Relaxed structures from a DFT study of gaseous RuF6; name: ruthenium hexafluoride

They can include metastable forms and fragments. An ion may have rearranged or come apart. Learned potentials proposed many of the starting structures.

The neutral form of RuF6 (6 F and 1 Ru atoms, triplet), relaxed in ωB97X-D3(BJ):
7
pbc="F F F"
Ru 0 0 0
F -1.224 -1.255 -0.381
F 1.212 -0.85 -1.07
F 1.223 1.256 0.382
F -1.211 0.848 1.069
F 0.559 -0.971 1.402
F -0.559 0.972 -1.401

The cation of RuF6 (6 F and 1 Ru atoms, charge +1, quartet), relaxed in ωB97X-D3(BJ):
7
pbc="F F F"
Ru -0.224 0.139 0.214
F -1.402 -1.158 -0.199
F 1.535 -0.956 -1.47
F 1.009 1.402 0.573
F -1.347 0.865 1.31
F 0.794 -1.051 0.981
F -0.365 0.759 -1.409

The anion of RuF6 (6 F and 1 Ru atoms, charge -1, quartet), relaxed in ωB97X-D3(BJ):
7
pbc="F F F"
Ru 0 0 0
F 0.023 -1.625 -0.9
F -1.489 0.521 -0.982
F -0.024 1.624 0.902
F 1.489 -0.524 0.98
F 1.111 0.738 -1.295
F -1.111 -0.734 1.296
